Relaxed crystal structures

Ir2WTe6 (P-31m), relaxed in r2SCAN+rVV10:
{"group": "P-31m", "cell": {"a": 6.803, "c": 5.762}, "sites": [["Ir", "2c", "1/3", "2/3", 0], ["W", "1a", 0, 0, 0], ["Te", "6k", 0.3416, 0, 0.2526]]}

Ir2WTe6 (P21/m), relaxed in r2SCAN+rVV10:
{"group": "P2_1/m", "cell": {"a": 20.364, "b": 3.771, "c": 8.96, "beta": 139}, "sites": [["W", "2e", 0.0637, 0.25, 0.0255], ["Ir", "2e", 0.2487, 0.75, 0.0269], ["Ir", "2e", 0.417, 0.25, 0.0111], ["Te", "2e", 0.1364, 0.75, 0.3394], ["Te", "2e", 0.264, 0.25, 0.2603], ["Te", "2e", 0.4374, 0.75, 0.2547], ["Te", "2e", 0.6027, 0.25, 0.2292], ["Te", "2e", 0.7681, 0.75, 0.2045], ["Te", "2e", 0.942, 0.25, 0.2202]]}

Ir2WTe6 (R3m), relaxed in r2SCAN+rVV10:
{"group": "R3m", "cell": {"a": 11.53, "c": 17.683}, "sites": [["W", "9b", 0.0844, -0.0844, 0.006], ["Ir", "9b", 0.4409, -0.4409, 0.0148], ["Ir", "9b", 0.7817, -0.7817, 0.0034], ["Te", "3a", 0, 0, 0.1226], ["Te", "3a", 0, 0, 0.4346], ["Te", "3a", 0, 0, 0.7425], ["Te", "18c", 0.3225, -0.0036, 0.0875], ["Te", "9b", 0.888, -0.888, -0.0938], ["Te", "9b", 0.2138, -0.2138, -0.0635], ["Te", "9b", 0.5518, -0.5518, -0.0708]]}

Ir2WTe6 (P-1), relaxed in r2SCAN+rVV10:
{"group": "P-1", "cell": {"a": 20.345, "b": 7.55, "c": 8.96, "alpha": 89.99, "beta": 139.01, "gamma": 89.95}, "sites": [["W", "2i", 0.0637, 0.1371, 0.0281], ["W", "2i", 0.0635, 0.6149, 0.023], ["Ir", "2i", 0.2493, 0.3741, 0.0251], ["Ir", "2i", 0.248, 0.8773, 0.0282], ["Ir", "2i", 0.4167, 0.1222, 0.0106], ["Ir", "2i", 0.4166, 0.6283, 0.0099], ["Te", "2i", 0.1379, 0.3777, 0.3465], ["Te", "2i", 0.1354, 0.874, 0.3315], ["Te", "2i", 0.264, 0.1284, 0.2615], ["Te", "2i", 0.2644, 0.6229, 0.2595], ["Te", "2i", 0.4378, 0.3754, 0.2521], ["Te", "2i", 0.4375, 0.875, 0.2568], ["Te", "2i", 0.6033, 0.1241, 0.2322], ["Te", "2i", 0.6024, 0.6253, 0.2261], ["Te", "2i", 0.7683, 0.3719, 0.2035], ["Te", "2i", 0.7688, 0.8767, 0.2067], ["Te", "2i", 0.0572, 0.3734, -0.2257], ["Te", "2i", 0.058, 0.8776, -0.2149]]}

Ir2WTe6 (P21/m), relaxed in r2SCAN+rVV10:
{"group": "P2_1/m", "cell": {"a": 6.645, "b": 3.836, "c": 17.767, "beta": 89.14}, "sites": [["W", "2e", 0.1805, 0.25, 0.0044], ["Te", "2e", 0.0851, 0.75, 0.1079], ["Te", "2e", 0.5797, 0.25, 0.0759], ["Te", "2e", 0.9242, 0.25, 0.2637], ["Te", "2e", 0.4315, 0.75, 0.2599], ["Ir", "2e", 0.2595, 0.25, 0.3403], ["Ir", "2e", 0.7557, 0.75, 0.3436], ["Te", "2e", 0.5865, 0.25, 0.4236], ["Te", "2e", 0.0895, 0.75, 0.4215]]}

Ir2WTe6 (Cm), relaxed in r2SCAN+rVV10:
{"group": "Cm", "cell": {"a": 19.577, "b": 3.909, "c": 8.905, "beta": 137.98}, "sites": [["W", "2a", -0.0548, 0, 0.017], ["Ir", "2a", 0.0593, 0.5, -0.0107], ["Ir", "2a", -0.2546, 0.5, -0.0011], ["Te", "2a", 0.0747, 0.5, 0.3134], ["Te", "2a", -0.1169, 0, 0.2221], ["Te", "2a", -0.3007, 0.5, 0.2122], ["Te", "2a", -0.0752, 0, -0.3051], ["Te", "2a", -0.2065, 0.5, -0.2125], ["Te", "2a", -0.3908, 0, -0.2273]]}

Ir2WTe6 (P-1), relaxed in r2SCAN+rVV10:
{"group": "P-1", "cell": {"a": 7.246, "b": 11.284, "c": 7.546, "alpha": 73.49, "beta": 105.34, "gamma": 62.33}, "sites": [["W", "2i", 0.1922, -0.1242, -0.0008], ["Ir", "2i", 0.1948, 0.1506, -0.0314], ["Ir", "2i", 0.2282, 0.4914, -0.006], ["Te", "2i", 0.1076, -0.1548, 0.3277], ["Te", "2i", 0.5575, -0.1375, 0.242], ["Te", "2i", 0.0298, 0.2071, 0.2325], ["Te", "2i", 0.5112, 0.1871, 0.2003], ["Te", "2i", 0.0513, 0.5465, 0.2496], ["Te", "2i", 0.5101, 0.5505, 0.2053]]}

Ir2WTe6 (P-1), relaxed in r2SCAN+rVV10:
{"group": "P-1", "cell": {"a": 6.559, "b": 11.31, "c": 8.966, "alpha": 128.34, "beta": 111.22, "gamma": 91.54}, "sites": [["W", "2i", 0.1833, -0.0628, -0.0059], ["Ir", "2i", 0.2157, 0.2063, -0.009], ["Ir", "2i", 0.7456, 0.4285, 0.0128], ["Te", "2i", 0.102, 0.0886, 0.3311], ["Te", "2i", 0.5676, 0.1944, 0.2473], ["Te", "2i", 0.0329, 0.3767, 0.2497], ["Te", "2i", 0.5036, 0.5072, 0.2189], ["Te", "2i", 0.0375, 0.7101, 0.2225], ["Te", "2i", 0.5217, 0.8666, 0.209]]}

Ir2WTe6 (P-1), relaxed in r2SCAN+rVV10:
{"group": "P-1", "cell": {"a": 6.374, "b": 11.173, "c": 9.958, "alpha": 122.1, "beta": 118.51, "gamma": 94.44}, "sites": [["W", "2i", 0.1766, -0.0645, -0.003], ["Ir", "2i", 0.2202, 0.2002, -0.0185], ["Ir", "2i", 0.7869, 0.4332, 0.0014], ["Te", "2i", 0.1778, 0.0912, 0.3161], ["Te", "2i", 0.6362, 0.1933, 0.2335], ["Te", "2i", 0.1179, 0.3784, 0.2325], ["Te", "2i", 0.5729, 0.4988, 0.1958], ["Te", "2i", 0.0926, 0.7317, 0.2377], ["Te", "2i", 0.5613, 0.8647, 0.2083]]}

Ir2WTe6 (P-1), relaxed in r2SCAN+rVV10:
{"group": "P-1", "cell": {"a": 6.416, "b": 11.153, "c": 9.328, "alpha": 128.19, "beta": 110.73, "gamma": 89.54}, "sites": [["W", "2i", 0.1855, -0.0651, -0.0051], ["Ir", "2i", 0.2043, 0.2053, -0.0089], ["Ir", "2i", 0.7127, 0.4352, 0.0068], ["Te", "2i", 0.0931, 0.0869, 0.3164], ["Te", "2i", 0.5571, 0.1905, 0.2365], ["Te", "2i", 0.0074, 0.379, 0.2352], ["Te", "2i", 0.4932, 0.5011, 0.2253], ["Te", "2i", 0.0387, 0.705, 0.2107], ["Te", "2i", 0.533, 0.8643, 0.2086]]}

Ir2WTe6 (P-1), relaxed in r2SCAN+rVV10:
{"group": "P-1", "cell": {"a": 7.138, "b": 11.114, "c": 8.875, "alpha": 130.57, "beta": 100.39, "gamma": 63.59}, "sites": [["W", "2i", 0.1849, -0.1173, 0.0018], ["Ir", "2i", 0.2133, 0.1385, -0.0152], ["Ir", "2i", 0.2925, 0.4878, -0.005], ["Te", "2i", -0.1285, 0.1322, 0.3153], ["Te", "2i", 0.3974, 0.0797, 0.2347], ["Te", "2i", -0.1483, 0.4225, 0.2348], ["Te", "2i", 0.3907, 0.3733, 0.2021], ["Te", "2i", -0.1057, 0.7277, 0.2002], ["Te", "2i", 0.348, 0.7787, 0.237]]}

Ir2WTe6 (C2/c), relaxed in r2SCAN+rVV10:
{"group": "C2/c", "cell": {"a": 13.679, "b": 11.197, "c": 12.692, "beta": 100.77}, "sites": [["W", "8f", 0.2517, 0.1773, -0.0924], ["Ir", "8f", 0.2401, 0.4541, -0.1195], ["Ir", "8f", 0.2444, 0.8082, -0.1045], ["Te", "8f", 0.404, 0.1872, 0.0757], ["Te", "8f", 0.3661, 0.3132, -0.1979], ["Te", "8f", 0.3665, 0.5095, 0.0586], ["Te", "8f", 0.3478, 0.6407, -0.1868], ["Te", "8f", 0.3696, 0.8662, 0.0702], ["Te", "8f", 0.3531, 0.9815, -0.1749]]}
